Relaxed structures: P63/mmc NiSb(10-10) on Im-3m W(100)

4 cells of NiSb(10-10) on 8 of W(100), with [1-21-3] along [001]; the film is strained by +1.8% and −1.8% in the plane and +0.2% along its normal. The learned potential PET-MAD placed the film on the substrate, for up to three pairs of terminations. DFT then relaxed up to 6 Å on each side of the interface, with the rest of the substrate held and the rest of the film rigid, and the same atoms of each slab alone.

The interface (32 Ni, 32 Sb and 64 W atoms), relaxed in r2SCAN+rVV10:
128
Lattice="-6.3177 0 0 -3.1589 -12.6354 0 0 0 38.4" pbc="T T F"
W -7.891 -11.056 6.796
W -4.732 -11.056 6.796
W -7.891 -7.898 6.796
W -4.732 -7.898 6.796
W -4.732 -4.739 6.796
W -1.573 -4.739 6.796
W -4.732 -1.58 6.796
W -1.573 -1.58 6.796
W -6.315 -9.476 8.191
W -3.156 -9.476 8.191
W -6.315 -6.317 8.191
W -3.156 -6.317 8.191
W -6.315 -3.158 8.191
W -3.156 -3.158 8.191
W -6.315 0.001 8.191
W -3.156 0.001 8.191
W -7.897 -11.056 9.841
W -4.738 -11.056 9.841
W -7.897 -7.897 9.841
W -4.738 -7.897 9.841
W -4.738 -4.738 9.841
W -1.579 -4.738 9.841
W -4.738 -1.579 9.841
W -1.579 -1.579 9.841
W -6.318 -9.477 11.385
W -3.159 -9.477 11.385
W -6.318 -6.318 11.385
W -3.159 -6.318 11.385
W -6.318 -3.159 11.385
W -3.159 -3.159 11.385
W -3.159 0 11.385
W 0 0 11.385
W -7.896 -11.058 12.98
W -4.739 -11.054 12.98
W -7.893 -7.899 12.986
W -4.733 -7.9 12.984
W -4.738 -4.738 12.981
W -1.579 -4.738 12.965
W -4.744 -1.577 12.984
W -1.584 -1.578 12.986
W -3.149 -9.467 14.54
W -6.31 -6.319 14.523
W -3.148 -6.329 14.539
W -3.167 -3.157 14.523
W -6.329 -3.147 14.539
W -0.009 -0.01 14.54
W -6.335 -12.632 14.556
W -6.3 -9.48 14.556
W -4.715 -11.067 16.12
W -7.922 -11.045 16.12
W -4.738 -4.738 16.103
W -1.58 -4.738 16.09
W -1.622 -1.575 16.15
W -7.855 -7.901 16.15
W -4.723 -7.891 16.154
W -4.754 -1.586 16.154
W -6.297 -6.203 17.588
W -3.178 -3.271 17.587
W -6.411 -12.407 17.697
W -6.226 -9.704 17.697
W -3.113 -9.349 17.658
W -3.074 -6.3 17.683
W -6.406 -3.178 17.684
W -0.045 -0.127 17.658
Ni -4.779 -7.835 18.897
Ni -4.7 -1.645 18.895
Sb -7.444 -7.839 19.36
Sb -4.738 -4.737 19.401
Sb -2.034 -1.634 19.361
Sb -3.159 -11.055 19.744
Ni -5.375 -11.908 20.437
Ni -7.261 -10.2 20.438
Ni -6.887 -5.506 20.419
Ni -2.588 -3.966 20.42
Ni -3.105 -8.607 20.534
Ni -6.371 -0.867 20.534
Sb -5.174 -9.465 21.574
Sb -2.756 -6.29 21.623
Sb -6.719 -3.182 21.624
Sb -4.302 -0.007 21.576
Sb -8.308 -9.449 22.728
Sb -5.95 -6.306 22.658
Sb -3.526 -3.166 22.658
Sb -1.169 -0.024 22.728
Ni -8.478 -11.827 23.844
Ni -4.157 -10.281 23.844
Ni -6.122 -8.657 23.832
Ni -3.355 -0.816 23.832
Ni -8.069 -7.067 23.897
Ni -3.763 -5.528 23.851
Ni -5.714 -3.944 23.851
Ni -1.407 -2.405 23.897
Sb -6.318 -11.054 24.974
Sb -3.949 -7.895 24.974
Sb -1.579 -4.736 24.974
Sb -5.528 -1.577 24.974
Sb -3.159 -11.055 26.113
Sb -7.107 -7.896 26.113
Sb -4.738 -4.737 26.113
Sb -2.369 -1.579 26.113
Ni -5.325 -11.85 27.229
Ni -7.31 -10.26 27.23
Ni -2.956 -8.691 27.229
Ni -4.941 -7.101 27.23
Ni -6.905 -5.532 27.229
Ni -2.572 -3.942 27.23
Ni -4.536 -2.373 27.229
Ni -0.203 -0.784 27.23
Sb -7.502 -12.634 28.302
Sb -5.133 -9.475 28.302
Sb -2.764 -6.316 28.302
Sb -6.713 -3.157 28.302
Sb -8.294 -9.477 29.586
Sb -5.925 -6.319 29.586
Sb -3.555 -3.16 29.586
Sb -1.186 -0.001 29.586
Ni -8.458 -11.849 30.507
Ni -4.178 -10.265 30.506
Ni -6.089 -8.69 30.507
Ni -1.809 -7.106 30.506
Ni -3.719 -5.531 30.507
Ni -5.758 -3.947 30.506
Ni -1.35 -2.373 30.507
Ni -3.389 -0.788 30.506
Sb -6.318 -11.055 31.66
Sb -3.949 -7.896 31.66
Sb -1.579 -4.737 31.66
Sb -5.528 -1.579 31.66

The strained slab of P63/mmc NiSb(10-10) alone (32 Ni and 32 Sb atoms), relaxed in r2SCAN+rVV10:
64
Lattice="-6.3177 0 0 -3.1589 -12.6354 0 0 0 25.6" pbc="T T F"
Sb -3.159 -11.056 6.684
Sb -7.107 -7.897 6.684
Sb -4.738 -4.738 6.684
Sb -2.369 -1.579 6.684
Ni -5.299 -11.85 7.837
Ni -7.336 -10.265 7.838
Ni -2.93 -8.691 7.837
Ni -4.967 -7.106 7.838
Ni -6.878 -5.532 7.837
Ni -2.598 -3.947 7.838
Ni -4.509 -2.373 7.837
Ni -0.229 -0.789 7.838
Sb -5.134 -9.477 8.759
Sb -2.765 -6.319 8.759
Sb -6.713 -3.16 8.759
Sb -4.344 -0.001 8.759
Sb -4.343 -12.634 10.042
Sb -8.291 -9.475 10.042
Sb -5.922 -6.316 10.042
Sb -3.553 -3.157 10.042
Ni -8.483 -11.849 11.115
Ni -4.151 -10.261 11.115
Ni -6.114 -8.69 11.115
Ni -1.782 -7.102 11.115
Ni -3.745 -5.531 11.115
Ni -5.73 -3.943 11.115
Ni -1.375 -2.372 11.115
Ni -3.361 -0.784 11.115
Sb -6.317 -11.054 12.23
Sb -3.948 -7.896 12.23
Sb -1.579 -4.737 12.23
Sb -5.528 -1.578 12.23
Sb -3.158 -11.056 13.369
Sb -7.107 -7.897 13.369
Sb -4.738 -4.738 13.369
Sb -2.369 -1.58 13.369
Ni -5.325 -11.851 14.485
Ni -7.31 -10.261 14.485
Ni -2.956 -8.692 14.485
Ni -4.941 -7.102 14.485
Ni -6.904 -5.533 14.485
Ni -2.571 -3.943 14.485
Ni -4.535 -2.374 14.485
Ni -0.202 -0.785 14.485
Sb -5.133 -9.476 15.557
Sb -2.763 -6.317 15.557
Sb -6.712 -3.158 15.557
Sb -4.343 0.001 15.557
Sb -8.293 -9.478 16.841
Sb -5.924 -6.319 16.841
Sb -3.555 -3.16 16.841
Sb -1.186 -0.002 16.841
Ni -8.457 -11.85 17.763
Ni -4.178 -10.266 17.761
Ni -6.088 -8.691 17.763
Ni -1.809 -7.107 17.761
Ni -3.719 -5.532 17.763
Ni -5.757 -3.948 17.761
Ni -1.35 -2.373 17.763
Ni -3.388 -0.789 17.761
Sb -6.317 -11.056 18.916
Sb -3.948 -7.897 18.916
Sb -1.579 -4.738 18.916
Sb -5.527 -1.579 18.916
